Relaxed structures from a DFT study of CF3C(O)2CHC(CF3)O adsorbed on Ru(0001)

They can include metastable forms and reference structures, such as a clean host or a free molecule. Learned potentials proposed many of the starting structures, and made any amorphous part.

A slab (C5F6HO3Ru100), relaxed in rev-vdW-DF2 with the first 50 atoms held:
115
Lattice="13.5531 0 0 -6.7765 11.7373 0 0 0 25" pbc="T T F"
Ru 0 1.565 6
Ru 2.711 1.565 6
Ru 5.421 1.565 6
Ru 8.132 1.565 6
Ru 10.842 1.565 6
Ru -1.355 3.912 6
Ru 1.355 3.912 6
Ru 4.066 3.912 6
Ru 6.777 3.912 6
Ru 9.487 3.912 6
Ru -2.711 6.26 6
Ru 0 6.26 6
Ru 2.711 6.26 6
Ru 5.421 6.26 6
Ru 8.132 6.26 6
Ru -4.066 8.607 6
Ru -1.355 8.607 6
Ru 1.355 8.607 6
Ru 4.066 8.607 6
Ru 6.776 8.607 6
Ru -5.421 10.955 6
Ru -2.711 10.955 6
Ru 0 10.955 6
Ru 2.711 10.955 6
Ru 5.421 10.955 6
Ru 1.355 0.782 8.138
Ru 4.066 0.782 8.138
Ru 6.777 0.782 8.138
Ru 9.487 0.782 8.138
Ru 12.198 0.782 8.138
Ru 0 3.13 8.138
Ru 2.711 3.13 8.138
Ru 5.421 3.13 8.138
Ru 8.132 3.13 8.138
Ru 10.843 3.13 8.138
Ru -1.355 5.477 8.138
Ru 1.355 5.477 8.138
Ru 4.066 5.477 8.138
Ru 6.777 5.477 8.138
Ru 9.487 5.477 8.138
Ru -2.711 7.825 8.138
Ru 0 7.825 8.138
Ru 2.711 7.825 8.138
Ru 5.421 7.825 8.138
Ru 8.132 7.825 8.138
Ru -4.066 10.172 8.138
Ru -1.355 10.172 8.138
Ru 1.355 10.172 8.138
Ru 4.066 10.172 8.138
Ru 6.777 10.172 8.138
Ru -1.343 3.883 10.249
Ru 0.001 1.562 10.278
Ru 2.707 1.566 10.278
Ru 5.423 1.569 10.268
Ru 8.13 1.568 10.276
Ru 10.836 1.558 10.277
Ru 1.353 3.915 10.283
Ru 4.065 3.919 10.283
Ru 6.776 3.909 10.275
Ru 9.483 3.914 10.275
Ru -2.732 6.274 10.255
Ru 0.005 6.259 10.268
Ru 2.7 6.258 10.289
Ru 5.416 6.26 10.281
Ru 8.125 6.261 10.286
Ru -4.065 8.606 10.291
Ru -1.352 8.615 10.269
Ru 1.373 8.609 10.26
Ru 4.069 8.608 10.281
Ru 6.78 8.605 10.278
Ru -5.419 10.956 10.283
Ru -2.713 10.954 10.281
Ru 0 10.958 10.274
Ru 2.706 10.956 10.275
Ru 5.418 10.953 10.278
Ru 1.358 0.749 12.334
Ru 4.074 0.778 12.331
Ru 6.777 0.791 12.341
Ru 9.475 0.769 12.344
Ru 12.186 0.764 12.335
Ru 2.753 3.116 12.341
Ru 5.439 3.128 12.334
Ru 8.137 3.132 12.34
Ru 10.824 3.09 12.318
Ru -1.432 5.431 12.255
Ru 4.087 5.498 12.342
Ru 6.761 5.472 12.343
Ru 9.452 5.492 12.336
Ru 2.728 7.846 12.335
Ru 5.426 7.83 12.341
Ru 8.126 7.827 12.343
Ru -0.038 7.854 12.332
Ru -4.071 10.186 12.344
Ru -1.363 10.225 12.328
Ru 1.364 10.181 12.33
Ru 4.065 10.175 12.341
Ru 6.775 10.17 12.339
Ru 0.006 3.14 12.396
Ru -2.654 7.835 12.394
Ru 1.349 5.518 12.502
O -1.081 7.697 14.092
O -1.735 5.477 14.222
O 0.218 3.529 14.364
C 1.018 4.599 14.518
C 0.604 5.982 14.544
C -0.861 6.409 14.721
F 2.866 3.104 14.83
H 1.304 6.653 15.051
C 2.248 4.237 15.348
F 3.192 5.204 15.397
C -1.186 6.62 16.232
F -2.458 7.025 16.401
F 1.909 3.928 16.608
F -0.369 7.556 16.775
F -1.01 5.471 16.919

A slab (C5F6HO3Ru100), relaxed in rev-vdW-DF2 with the first 50 atoms held:
115
Lattice="13.5531 0 0 -6.7765 11.7373 0 0 0 25" pbc="T T F"
Ru 0 1.565 6
Ru 2.711 1.565 6
Ru 5.421 1.565 6
Ru 8.132 1.565 6
Ru 10.842 1.565 6
Ru -1.355 3.912 6
Ru 1.355 3.912 6
Ru 4.066 3.912 6
Ru 6.777 3.912 6
Ru 9.487 3.912 6
Ru -2.711 6.26 6
Ru 0 6.26 6
Ru 2.711 6.26 6
Ru 5.421 6.26 6
Ru 8.132 6.26 6
Ru -4.066 8.607 6
Ru -1.355 8.607 6
Ru 1.355 8.607 6
Ru 4.066 8.607 6
Ru 6.776 8.607 6
Ru -5.421 10.955 6
Ru -2.711 10.955 6
Ru 0 10.955 6
Ru 2.711 10.955 6
Ru 5.421 10.955 6
Ru 1.355 0.782 8.138
Ru 4.066 0.782 8.138
Ru 6.777 0.782 8.138
Ru 9.487 0.782 8.138
Ru 12.198 0.782 8.138
Ru 0 3.13 8.138
Ru 2.711 3.13 8.138
Ru 5.421 3.13 8.138
Ru 8.132 3.13 8.138
Ru 10.843 3.13 8.138
Ru -1.355 5.477 8.138
Ru 1.355 5.477 8.138
Ru 4.066 5.477 8.138
Ru 6.777 5.477 8.138
Ru 9.487 5.477 8.138
Ru -2.711 7.825 8.138
Ru 0 7.825 8.138
Ru 2.711 7.825 8.138
Ru 5.421 7.825 8.138
Ru 8.132 7.825 8.138
Ru -4.066 10.172 8.138
Ru -1.355 10.172 8.138
Ru 1.355 10.172 8.138
Ru 4.066 10.172 8.138
Ru 6.777 10.172 8.138
Ru 5.418 1.538 10.243
Ru -0.001 1.562 10.275
Ru 2.7 1.57 10.278
Ru 8.143 1.572 10.289
Ru 10.839 1.562 10.277
Ru -1.356 3.909 10.28
Ru 1.357 3.908 10.285
Ru 4.046 3.921 10.273
Ru 6.777 3.919 10.251
Ru 9.486 3.904 10.286
Ru -2.706 6.258 10.282
Ru -0.004 6.265 10.279
Ru 2.713 6.263 10.274
Ru 5.415 6.278 10.264
Ru 8.134 6.271 10.264
Ru -4.066 8.607 10.272
Ru -1.352 8.609 10.275
Ru 1.36 8.606 10.279
Ru 4.065 8.601 10.28
Ru 6.773 8.612 10.275
Ru -2.713 10.948 10.28
Ru 0.007 10.95 10.287
Ru -5.423 10.956 10.28
Ru 2.71 10.963 10.28
Ru 5.422 10.958 10.276
Ru 5.417 3.044 12.25
Ru 4.06 0.728 12.322
Ru 6.779 0.741 12.335
Ru 1.338 0.76 12.339
Ru 9.493 0.784 12.348
Ru 12.195 0.78 12.345
Ru -0.027 3.118 12.333
Ru 10.862 3.125 12.345
Ru -1.362 5.476 12.332
Ru 1.327 5.503 12.335
Ru 6.809 5.488 12.331
Ru 9.532 5.501 12.325
Ru -2.709 7.83 12.338
Ru -0.007 7.84 12.334
Ru 2.725 7.846 12.343
Ru 8.137 7.837 12.332
Ru 5.428 7.851 12.339
Ru -4.071 10.159 12.34
Ru -1.355 10.171 12.342
Ru 1.371 10.159 12.343
Ru 4.068 10.175 12.339
Ru 6.777 10.175 12.342
Ru 2.714 3.141 12.398
Ru 8.104 3.175 12.383
Ru 4.107 5.456 12.49
O 7.234 4.53 14.089
O 5.688 2.809 14.204
O 2.978 3.48 14.377
C 3.493 4.71 14.531
C 4.89 5.065 14.539
C 6.021 4.041 14.712
F 1.27 5.561 14.832
H 5.108 6.019 15.031
C 2.556 5.592 15.356
F 2.92 6.893 15.412
C 6.371 3.862 16.222
F 7.385 2.993 16.384
F 2.454 5.138 16.615
F 6.735 5.045 16.774
F 5.3 3.4 16.903

A slab (C5F6HO3Ru100), relaxed in rev-vdW-DF2 with the first 50 atoms held:
115
Lattice="13.5531 0 0 -6.7765 11.7373 0 0 0 25" pbc="T T F"
Ru 0 1.565 6
Ru 2.711 1.565 6
Ru 5.421 1.565 6
Ru 8.132 1.565 6
Ru 10.842 1.565 6
Ru -1.355 3.912 6
Ru 1.355 3.912 6
Ru 4.066 3.912 6
Ru 6.777 3.912 6
Ru 9.487 3.912 6
Ru -2.711 6.26 6
Ru 0 6.26 6
Ru 2.711 6.26 6
Ru 5.421 6.26 6
Ru 8.132 6.26 6
Ru -4.066 8.607 6
Ru -1.355 8.607 6
Ru 1.355 8.607 6
Ru 4.066 8.607 6
Ru 6.776 8.607 6
Ru -5.421 10.955 6
Ru -2.711 10.955 6
Ru 0 10.955 6
Ru 2.711 10.955 6
Ru 5.421 10.955 6
Ru 1.355 0.782 8.138
Ru 4.066 0.782 8.138
Ru 6.777 0.782 8.138
Ru 9.487 0.782 8.138
Ru 12.198 0.782 8.138
Ru 0 3.13 8.138
Ru 2.711 3.13 8.138
Ru 5.421 3.13 8.138
Ru 8.132 3.13 8.138
Ru 10.843 3.13 8.138
Ru -1.355 5.477 8.138
Ru 1.355 5.477 8.138
Ru 4.066 5.477 8.138
Ru 6.777 5.477 8.138
Ru 9.487 5.477 8.138
Ru -2.711 7.825 8.138
Ru 0 7.825 8.138
Ru 2.711 7.825 8.138
Ru 5.421 7.825 8.138
Ru 8.132 7.825 8.138
Ru -4.066 10.172 8.138
Ru -1.355 10.172 8.138
Ru 1.355 10.172 8.138
Ru 4.066 10.172 8.138
Ru 6.777 10.172 8.138
Ru 5.398 10.961 10.248
Ru -0.002 1.567 10.28
Ru 2.712 1.568 10.283
Ru 5.417 1.563 10.28
Ru 8.13 1.569 10.277
Ru 10.839 1.575 10.274
Ru -1.355 3.913 10.277
Ru 1.353 3.913 10.275
Ru 4.065 3.912 10.287
Ru 6.774 3.908 10.278
Ru 9.489 3.916 10.276
Ru -2.712 6.258 10.275
Ru -0.001 6.26 10.272
Ru 2.702 6.266 10.276
Ru 5.428 6.267 10.27
Ru 8.126 6.25 10.275
Ru -4.064 8.605 10.279
Ru -1.354 8.608 10.281
Ru 1.349 8.605 10.275
Ru 4.069 8.608 10.274
Ru 6.775 8.583 10.252
Ru -5.412 10.963 10.257
Ru -2.717 10.95 10.287
Ru -0.008 10.956 10.285
Ru 2.692 10.962 10.27
Ru 1.356 0.805 12.341
Ru 4.068 0.781 12.338
Ru 6.777 0.782 12.341
Ru 9.471 0.807 12.331
Ru 12.192 0.81 12.327
Ru 0.002 3.131 12.34
Ru 2.706 3.129 12.341
Ru 5.422 3.122 12.342
Ru 8.131 3.135 12.343
Ru 10.838 3.14 12.344
Ru 4.077 5.439 12.326
Ru 6.798 5.444 12.337
Ru -1.348 5.473 12.341
Ru 1.338 5.464 12.339
Ru 9.488 5.473 12.339
Ru -2.661 7.797 12.337
Ru 0.015 7.82 12.338
Ru -1.353 10.164 12.345
Ru 1.315 10.187 12.338
Ru 6.769 10.2 12.282
Ru 2.715 7.812 12.37
Ru 8.177 7.833 12.355
Ru -4.096 10.121 12.392
Ru 4.051 10.219 12.351
Ru 5.416 7.788 12.498
O 4.016 7.63 14.024
O -5.178 9.111 14.082
C 7.096 9.679 14.297
O 4.016 9.963 14.341
C 6.065 8.606 14.431
C 4.579 8.816 14.771
H 6.47 7.714 14.936
F -5.345 11.67 15.037
C 7.204 10.781 15.348
F 6.074 11.502 15.473
C 4.18 8.568 16.254
F 2.84 8.504 16.38
F 7.514 10.274 16.562
F 4.699 7.399 16.701
F 4.638 9.555 17.049
